Relaxed surfaces of Ge3Ga4O12 (C2/m)

Miller indices refer to the conventional cell with roughly a = 13.6 Å, b = 3.0 Å, c = 10.1 Å, beta = 107.9°. A slab's termination, or an adsorbate's site, needn't be the most stable one. Unless it was free, the lattice is the bulk crystal's, which may come from another functional.

A (201) slab (8 Ga, 6 Ge and 24 O atoms), relaxed in r2SCAN:
38
Lattice="2.9465 0 0 -1.4732 13.7462 0 0 0 24.5683" pbc="T T F"
O 1.473 13.149 6.934
O 1.473 6.731 7.9
Ga 0 13.148 7.87
O 0 8.993 8.569
Ge 0 7.134 8.85
Ga 1.473 10.163 8.862
O 0 11.466 8.916
O 1.473 0.735 9.269
O 0 5.189 9.584
O 0 2.895 10.016
Ge 1.473 4.123 10.059
O 1.473 7.392 10.268
Ge 0 0.953 10.463
O 1.473 10.287 10.839
O 1.473 12.899 10.875
Ga 0 11.736 11.019
O 1.473 1.339 11.632
Ga 1.473 8.598 11.598
O 1.473 4.453 11.86
O 0 8.418 12.708
O 0 11.533 12.937
Ga 0 4.273 12.97
Ga 1.473 1.135 13.55
O 0 2.584 13.729
O 1.473 13.719 13.693
Ge 1.473 11.919 14.105
O 0 5.48 14.301
Ge 0 8.748 14.509
O 1.473 9.977 14.552
O 1.473 7.683 14.984
O 0 12.137 15.3
O 1.473 1.405 15.653
Ga 0 2.708 15.706
Ge 1.473 5.738 15.718
O 1.473 3.878 15.999
O 0 6.141 16.668
Ga 0 13.47 16.699
O 1.473 13.468 17.634

A (201) slab with H added as an adsorbate (16 Ga, 12 Ge, 1 H and 48 O atoms), relaxed in r2SCAN with the first 54 atoms held:
77
Lattice="5.8929 0 0 -1.4732 13.7462 0 0 0 24.5683" pbc="T T F"
O 1.473 13.149 5.684
O 4.42 13.149 5.684
Ga 0 13.148 6.62
Ga 2.946 13.148 6.62
O 1.473 6.731 6.65
O 4.42 6.731 6.65
O 0 8.993 7.319
O 2.946 8.993 7.319
Ge 0 7.134 7.6
Ge 2.946 7.134 7.6
Ga 1.473 10.163 7.612
Ga 4.42 10.163 7.612
O 0 11.466 7.666
O 2.946 11.466 7.666
O 1.473 0.735 8.019
O 4.42 0.735 8.019
O 0 5.189 8.334
O 2.946 5.189 8.334
O 0 2.895 8.766
O 2.946 2.895 8.766
Ge 1.473 4.123 8.809
Ge 4.42 4.123 8.809
O 1.473 7.392 9.018
O 4.42 7.392 9.018
Ge 0 0.953 9.213
Ge 2.946 0.953 9.213
O 1.473 10.287 9.589
O 4.42 10.287 9.589
O 1.473 12.899 9.625
O 4.42 12.899 9.625
Ga 0 11.736 9.769
Ga 2.946 11.736 9.769
Ga 1.473 8.598 10.348
Ga 4.42 8.598 10.348
O 1.473 1.339 10.382
O 4.42 1.339 10.382
O 1.473 4.453 10.61
O 4.42 4.453 10.61
O 0 8.418 11.458
O 2.946 8.418 11.458
Ga 0 4.273 11.72
Ga 2.946 4.273 11.72
O 0 11.533 11.687
O 2.946 11.533 11.687
Ga 1.473 1.135 12.3
Ga 4.42 1.135 12.3
O 1.473 13.719 12.443
O 4.42 13.719 12.443
O 0 2.584 12.479
O 2.946 2.584 12.479
Ge 1.473 11.919 12.855
Ge 4.42 11.919 12.855
O 0 5.48 13.051
O 2.946 5.48 13.051
Ge 0 8.774 13.265
Ge 2.947 8.774 13.265
O 1.473 10.028 13.342
O 4.42 10.025 13.341
O 1.473 7.7 13.739
O 4.42 7.698 13.739
O -0.01 12.178 14.092
O 2.957 12.178 14.092
Ga -0.001 2.808 14.428
Ga 2.946 2.803 14.434
Ge 1.474 5.814 14.443
Ge 4.42 5.815 14.442
O 1.462 1.427 14.468
O 4.433 1.427 14.464
O 1.474 3.911 14.762
O 4.418 3.911 14.764
O 0.001 6.149 15.426
O 2.947 6.151 15.426
Ga 0.079 13.53 15.358
Ga 2.866 13.531 15.355
O 1.473 13.417 16.441
O 4.418 13.494 16.393
H 4.414 12.925 17.17

A (201) slab (16 Ga, 12 Ge and 48 O atoms), relaxed in HSE06+D4 with the first 54 atoms held:
76
Lattice="5.8929 0 0 -1.4732 13.7462 0 0 0 24.5683" pbc="T T F"
O 1.473 13.149 5.684
O 4.42 13.149 5.684
Ga 0 13.148 6.62
Ga 2.946 13.148 6.62
O 1.473 6.731 6.65
O 4.42 6.731 6.65
O 0 8.993 7.319
O 2.946 8.993 7.319
Ge 0 7.134 7.6
Ge 2.946 7.134 7.6
Ga 1.473 10.163 7.612
Ga 4.42 10.163 7.612
O 0 11.466 7.666
O 2.946 11.466 7.666
O 1.473 0.735 8.019
O 4.42 0.735 8.019
O 0 5.189 8.334
O 2.946 5.189 8.334
O 0 2.895 8.766
O 2.946 2.895 8.766
Ge 1.473 4.123 8.809
Ge 4.42 4.123 8.809
O 1.473 7.392 9.018
O 4.42 7.392 9.018
Ge 0 0.953 9.213
Ge 2.946 0.953 9.213
O 1.473 10.287 9.589
O 4.42 10.287 9.589
O 1.473 12.899 9.625
O 4.42 12.899 9.625
Ga 0 11.736 9.769
Ga 2.946 11.736 9.769
Ga 1.473 8.598 10.348
Ga 4.42 8.598 10.348
O 1.473 1.339 10.382
O 4.42 1.339 10.382
O 1.473 4.453 10.61
O 4.42 4.453 10.61
O 0 8.418 11.458
O 2.946 8.418 11.458
Ga 0 4.273 11.72
Ga 2.946 4.273 11.72
O 0 11.533 11.687
O 2.946 11.533 11.687
Ga 1.473 1.135 12.3
Ga 4.42 1.135 12.3
O 1.473 13.719 12.443
O 4.42 13.719 12.443
O 0 2.584 12.479
O 2.946 2.584 12.479
Ge 1.473 11.919 12.855
Ge 4.42 11.919 12.855
O 0 5.48 13.051
O 2.946 5.48 13.051
Ge 0 8.752 13.248
Ge 2.947 8.752 13.248
O 1.473 9.977 13.293
O 4.42 9.977 13.293
O 1.473 7.694 13.718
O 4.42 7.694 13.718
O 0 12.141 14.035
O 2.947 12.141 14.035
O 1.473 1.417 14.383
O 4.42 1.417 14.383
Ga 0 2.716 14.436
Ga 2.947 2.716 14.436
Ge 1.473 5.74 14.453
Ge 4.42 5.74 14.453
O 1.473 3.883 14.725
O 4.42 3.883 14.725
O 0 6.144 15.394
O 2.947 6.144 15.394
Ga 0 13.483 15.42
Ga 2.946 13.483 15.42
O 1.473 13.487 16.347
O 4.42 13.487 16.347

A (201) slab with H added as an adsorbate (16 Ga, 12 Ge, 1 H and 48 O atoms), relaxed in HSE06+D4 with the first 54 atoms held:
77
Lattice="5.8929 0 0 -1.4732 13.7462 0 0 0 24.5683" pbc="T T F"
O 1.473 13.149 5.684
O 4.42 13.149 5.684
Ga 0 13.148 6.62
Ga 2.946 13.148 6.62
O 1.473 6.731 6.65
O 4.42 6.731 6.65
O 0 8.993 7.319
O 2.946 8.993 7.319
Ge 0 7.134 7.6
Ge 2.946 7.134 7.6
Ga 1.473 10.163 7.612
Ga 4.42 10.163 7.612
O 0 11.466 7.666
O 2.946 11.466 7.666
O 1.473 0.735 8.019
O 4.42 0.735 8.019
O 0 5.189 8.334
O 2.946 5.189 8.334
O 0 2.895 8.766
O 2.946 2.895 8.766
Ge 1.473 4.123 8.809
Ge 4.42 4.123 8.809
O 1.473 7.392 9.018
O 4.42 7.392 9.018
Ge 0 0.953 9.213
Ge 2.946 0.953 9.213
O 1.473 10.287 9.589
O 4.42 10.287 9.589
O 1.473 12.899 9.625
O 4.42 12.899 9.625
Ga 0 11.736 9.769
Ga 2.946 11.736 9.769
Ga 1.473 8.598 10.348
Ga 4.42 8.598 10.348
O 1.473 1.339 10.382
O 4.42 1.339 10.382
O 1.473 4.453 10.61
O 4.42 4.453 10.61
O 0 8.418 11.458
O 2.946 8.418 11.458
Ga 0 4.273 11.72
Ga 2.946 4.273 11.72
O 0 11.533 11.687
O 2.946 11.533 11.687
Ga 1.473 1.135 12.3
Ga 4.42 1.135 12.3
O 1.473 13.719 12.443
O 4.42 13.719 12.443
O 0 2.584 12.479
O 2.946 2.584 12.479
Ge 1.473 11.919 12.855
Ge 4.42 11.919 12.855
O 0 5.48 13.051
O 2.946 5.48 13.051
Ge 0 8.779 13.254
Ge 2.947 8.779 13.254
O 1.473 10.029 13.335
O 4.42 10.027 13.333
O 1.473 7.709 13.723
O 4.42 7.708 13.723
O -0.01 12.186 14.077
O 2.957 12.186 14.077
O 1.462 1.44 14.443
O 4.431 1.44 14.444
Ga 0 2.823 14.406
Ga 2.947 2.819 14.411
Ge 1.474 5.823 14.422
Ge 4.42 5.823 14.422
O 1.474 3.917 14.738
O 4.419 3.917 14.738
Ga 0.078 13.548 15.324
Ga 2.868 13.548 15.325
O 0 6.153 15.4
O 2.947 6.155 15.4
O 1.473 13.443 16.401
O 4.42 13.524 16.357
H 4.42 12.989 17.155
